Relaxed structures: CH on PtSeS

In the stack, the two sheets are strained by up to about 3% to share a cell.

The stack (C38H38Pt9S9Se9), relaxed in r2SCAN+rVV10:
103
Lattice="10.9142 0 0 -5.4571 9.452 0 0 0 21.9101" pbc="T T F"
Se 9.095 1.05 7.019
Se 1.819 1.05 7.019
Se 5.457 1.05 7.019
Se 0 4.201 7.018
Se 3.639 4.201 7.019
Se 7.276 4.201 7.018
Se -1.82 7.352 7.018
Se 1.819 7.352 7.019
Se 5.457 7.352 7.019
Pt 0 0 8.353
Pt 3.638 0 8.353
Pt 7.276 0 8.353
Pt -1.819 3.15 8.351
Pt 1.819 3.151 8.352
Pt 5.457 3.151 8.353
Pt -3.638 6.301 8.352
Pt 0 6.301 8.351
Pt 3.638 6.301 8.353
S 0.001 2.102 9.558
S 3.638 2.101 9.56
S 7.278 2.101 9.559
S -1.818 5.25 9.556
S 1.817 5.252 9.557
S 5.457 5.25 9.56
S -3.638 8.4 9.56
S -0.001 8.401 9.559
S 3.638 8.403 9.561
H 1.746 0.005 12.237
H 8.352 0.502 12.234
H 4.044 0.998 12.236
H -0.265 1.495 12.239
H 6.34 1.994 12.237
H 2.033 2.492 12.234
H 8.64 2.989 12.234
H 4.331 3.487 12.234
H 0.023 3.984 12.233
H 6.63 4.481 12.235
H 2.322 4.978 12.24
H -1.988 5.477 12.241
H 4.617 5.975 12.236
H 0.31 6.471 12.234
H -3.998 6.968 12.235
H 2.607 7.466 12.235
H -1.701 7.964 12.234
H 4.907 8.461 12.236
H 0.598 8.96 12.238
C 1.746 0.005 13.344
C 8.352 0.502 13.342
C 4.044 0.999 13.343
C -0.265 1.496 13.345
C 6.341 1.994 13.344
C 2.033 2.492 13.342
C 8.64 2.989 13.342
C 4.331 3.487 13.343
C 0.023 3.984 13.342
C 6.629 4.481 13.343
C 2.321 4.978 13.345
C -1.988 5.477 13.346
C 4.618 5.974 13.344
C 0.31 6.471 13.342
C -3.998 6.969 13.343
C 2.607 7.466 13.343
C -1.701 7.964 13.342
C 4.906 8.461 13.343
C 0.598 8.959 13.344
C 0.31 0.17 13.807
C 6.916 0.668 13.806
C 2.608 1.165 13.806
C 9.214 1.663 13.806
C 4.905 2.16 13.806
C 0.597 2.657 13.805
C 7.203 3.155 13.805
C 2.895 3.652 13.806
C -1.413 4.15 13.806
C 5.193 4.647 13.805
C 0.884 5.145 13.805
C 7.49 5.642 13.806
C 3.182 6.14 13.807
C -1.126 6.637 13.806
C 5.48 7.135 13.805
C 1.172 7.632 13.805
C -3.137 8.13 13.804
C 3.469 8.627 13.804
C -0.839 9.124 13.806
H 0.31 0.17 14.914
H 6.917 0.668 14.913
H 2.608 1.165 14.913
H 9.213 1.663 14.913
H 4.905 2.16 14.913
H 0.598 2.658 14.912
H 7.204 3.155 14.912
H 2.895 3.651 14.913
H -1.413 4.149 14.913
H 5.193 4.647 14.912
H 0.884 5.145 14.912
H 7.489 5.642 14.913
H 3.182 6.14 14.913
H -1.125 6.638 14.913
H 5.48 7.135 14.913
H 1.172 7.632 14.913
H -3.136 8.129 14.912
H 3.469 8.627 14.912
H -0.839 9.124 14.913
